Relaxed structures: Pmc21 InGaN2(110) [wurtzite (10-10)] on P63/mmc WSe2(0001)

1 cell of InGaN2(110) on 4 of WSe2(0001), with [001] along [1-100]; the film is strained by +4.9% and −2.0% in the plane and −0.5% along its normal. The learned potential PET-MAD placed the film on the substrate, for up to three pairs of terminations. DFT then relaxed up to 6 Å on each side of the interface, with the rest of the substrate held and the rest of the film rigid, and the same atoms of each slab alone.

The interface (16 Ga, 16 In, 32 N, 32 Se and 16 W atoms), relaxed in r2SCAN+rVV10:
112
Lattice="0 5.7146 0 -6.5986 0 0 0 0 60.48" pbc="T T F"
Se -4.942 0.946 6.83
Se -1.643 0.946 6.83
Se -6.592 3.803 6.83
Se -3.293 3.803 6.83
W -6.595 1.898 8.493
W -3.296 1.898 8.493
W -4.945 4.755 8.493
W -1.646 4.755 8.493
Se -4.945 0.945 10.154
Se -1.646 0.945 10.154
Se -6.595 3.803 10.154
Se -3.296 3.803 10.154
Se -3.299 1.905 13.469
Se 0 1.905 13.469
Se -4.949 4.762 13.469
Se -1.65 4.762 13.469
W -4.949 0.952 15.136
W -1.65 0.952 15.136
W -3.299 3.81 15.136
W 0 3.81 15.136
Se -3.299 1.905 16.802
Se 0 1.905 16.802
Se -4.949 4.762 16.802
Se -1.65 4.762 16.802
Se -4.949 0.952 20.011
Se -1.65 0.952 20.011
Se -3.299 3.81 20.011
Se 0 3.81 20.011
W -3.299 1.905 21.677
W 0 1.905 21.677
W -4.949 4.762 21.677
W -1.65 4.762 21.677
Se -4.949 0.952 23.344
Se -1.65 0.952 23.344
Se -3.299 3.81 23.344
Se 0 3.81 23.344
Se -4.947 2.869 26.581
Se -1.642 2.866 26.584
Se -6.591 5.711 26.608
Se -3.296 5.711 26.624
W -6.59 1.921 28.251
W -3.298 1.942 28.25
W -4.959 4.741 28.279
W -1.629 4.746 28.272
Se -6.596 0.021 29.932
Se -3.291 0.024 29.888
Se -4.948 2.847 29.947
Se -1.64 2.848 29.935
N -3.398 3.242 32.643
N -6.475 3.505 32.638
In -3.338 5.312 32.677
Ga -6.591 5.322 32.924
N -5.055 0.631 33.41
Ga -4.988 2.641 33.474
In -1.587 2.603 33.471
N -1.589 0.408 33.601
N -5.034 3.229 35.416
In -4.96 5.432 35.45
N -1.519 3.474 35.501
Ga -1.622 5.448 35.513
N -0.09 0.617 36.331
In -3.24 2.604 36.417
Ga -0.016 2.62 36.387
N -3.201 0.387 36.474
N -0.054 3.231 38.268
In 0 5.45 38.298
N -3.157 3.469 38.392
Ga -3.242 5.462 38.352
N -1.721 0.613 39.228
In -4.88 2.587 39.323
Ga -1.637 2.611 39.271
N -4.83 0.373 39.357
N -1.678 3.231 41.155
Ga -4.865 5.462 41.239
In -1.623 5.45 41.185
N -4.781 3.469 41.279
N -3.345 0.613 42.115
N -6.454 0.373 42.244
In -6.503 2.587 42.21
Ga -3.261 2.611 42.158
N -3.301 3.231 44.041
Ga -6.489 5.462 44.125
In -3.247 5.45 44.071
N -6.404 3.469 44.166
N -4.968 0.613 45.002
Ga -4.884 2.611 45.045
N -1.479 0.373 45.131
In -1.528 2.587 45.097
N -4.925 3.231 46.928
In -4.871 5.45 46.958
Ga -1.514 5.462 47.012
N -1.429 3.469 47.053
N -6.592 0.613 47.889
Ga -6.508 2.611 47.932
N -3.103 0.373 48.018
In -3.152 2.587 47.984
N -6.554 3.248 49.811
N -3.063 3.477 49.95
In -6.507 5.469 49.869
Ga -3.14 5.485 49.903
N -1.631 0.619 50.79
In -4.791 2.578 50.82
Ga -1.534 2.59 50.761
N -4.721 0.372 50.884
N -1.567 3.284 52.686
Ga -4.759 5.52 52.85
In -1.565 5.481 52.84
N -4.692 3.504 52.887
Ga -3.161 2.462 53.331
N -3.272 0.674 53.65
In -6.407 2.433 53.552
N -6.356 0.394 53.673

The strained slab of Pmc21 InGaN2(110) [wurtzite (10-10)] alone (16 Ga, 16 In and 32 N atoms), relaxed in r2SCAN+rVV10:
64
Lattice="0 5.7146 0 -6.5986 0 0 0 0 34.56" pbc="T T F"
N -3.395 3.246 6.759
N -6.481 3.525 6.779
In -3.348 5.285 6.86
Ga -6.595 5.312 7.109
N -5.056 0.641 7.541
In -1.586 2.612 7.584
Ga -4.993 2.654 7.575
N -1.597 0.422 7.742
N -5.034 3.231 9.548
N -1.523 3.477 9.638
In -4.962 5.433 9.599
Ga -1.627 5.448 9.661
N -0.094 0.62 10.47
Ga -0.017 2.628 10.52
N -3.204 0.392 10.618
In -3.243 2.61 10.553
N -0.057 3.232 12.409
In -0.003 5.452 12.439
N -3.16 3.471 12.533
Ga -3.245 5.464 12.493
N -1.724 0.614 13.37
Ga -1.64 2.613 13.412
N -4.833 0.375 13.498
In -4.883 2.589 13.464
N -1.681 3.232 15.296
In -1.627 5.452 15.326
N -4.784 3.471 15.42
Ga -4.869 5.464 15.38
N -3.348 0.614 16.256
Ga -3.264 2.613 16.299
N -6.457 0.375 16.385
In -6.506 2.589 16.351
N -3.304 3.232 18.183
In -3.25 5.452 18.213
N -6.407 3.471 18.307
Ga -6.492 5.464 18.267
N -4.971 0.614 19.143
Ga -4.887 2.613 19.186
In -1.531 2.589 19.238
N -1.482 0.375 19.272
N -4.928 3.232 21.07
In -4.874 5.452 21.099
N -1.432 3.471 21.194
Ga -1.517 5.464 21.154
N -6.595 0.614 22.03
Ga -6.511 2.613 22.073
In -3.155 2.589 22.125
N -3.106 0.375 22.159
N -6.558 3.249 23.952
In -6.51 5.471 24.01
Ga -3.143 5.487 24.044
N -3.066 3.478 24.091
N -1.634 0.621 24.931
Ga -1.537 2.592 24.903
N -4.724 0.374 25.025
In -4.794 2.579 24.961
N -1.57 3.286 26.827
N -4.696 3.506 27.029
Ga -4.762 5.521 26.991
In -1.569 5.482 26.982
Ga -3.164 2.463 27.473
In -6.41 2.434 27.693
N -6.359 0.396 27.814
N -3.275 0.676 27.791
